Relaxed point defects in BaKAu2Sb2 (P-3m1)

Each is one defect in a periodic cell, named by the atoms that it adds and removes. Nearby atoms may have rearranged, and its site needn't be the most stable one. Unless it was free, the lattice is the bulk crystal's, which may come from another functional.

One Au vacancy (Au15Ba8K8Sb16), relaxed in r2SCAN:
47
Lattice="4.6713 8.0909 0 4.6713 -8.0909 0 0 0 -20.2748" pbc="T T T"
Ba 2.336 -4.046 -20.256
Ba 0 0.001 -20.256
Ba 2.335 4.045 -20.256
Sb 4.671 -2.644 -17.81
Au 2.346 -1.342 -17.818
Au 6.997 -1.342 -17.818
Sb 2.381 1.322 -17.81
Sb 6.961 1.322 -17.81
Au 4.671 2.685 -17.818
Sb 4.671 5.394 -17.827
K 2.337 -4.046 -15.219
K 0 0.001 -15.219
K 4.671 0 -15.205
K 2.335 4.045 -15.219
Sb 4.671 -5.394 -12.653
Au 4.671 -2.697 -12.559
Sb 2.335 -1.349 -12.64
Sb 7.008 -1.349 -12.64
Au 2.335 1.349 -12.559
Au 7.007 1.349 -12.559
Sb 4.671 2.698 -12.64
Au 4.671 5.394 -12.56
Ba 2.336 -4.046 -10.143
Ba 0 0 -10.143
Ba 4.671 0 -10.142
Ba 2.336 4.045 -10.143
Au 4.671 -5.394 -7.726
Au 2.335 -1.349 -7.724
Au 7.007 -1.349 -7.724
Au 4.671 2.697 -7.724
Sb 4.671 -2.697 -7.642
Sb 2.335 1.349 -7.642
Sb 7.007 1.349 -7.642
Sb 4.671 5.394 -7.641
K 4.671 -8.088 -5.068
K 2.339 -4.047 -5.068
K 7.004 -4.047 -5.068
K 4.671 0 -5.073
Sb 4.671 -5.394 -2.462
Sb 2.333 -1.35 -2.503
Sb 7.01 -1.35 -2.503
Sb 4.671 2.7 -2.503
Au 4.671 -2.697 -2.407
Au 2.335 1.349 -2.407
Au 7.007 1.349 -2.407
Au 4.671 5.394 -2.393
Ba 4.671 0 -0.034
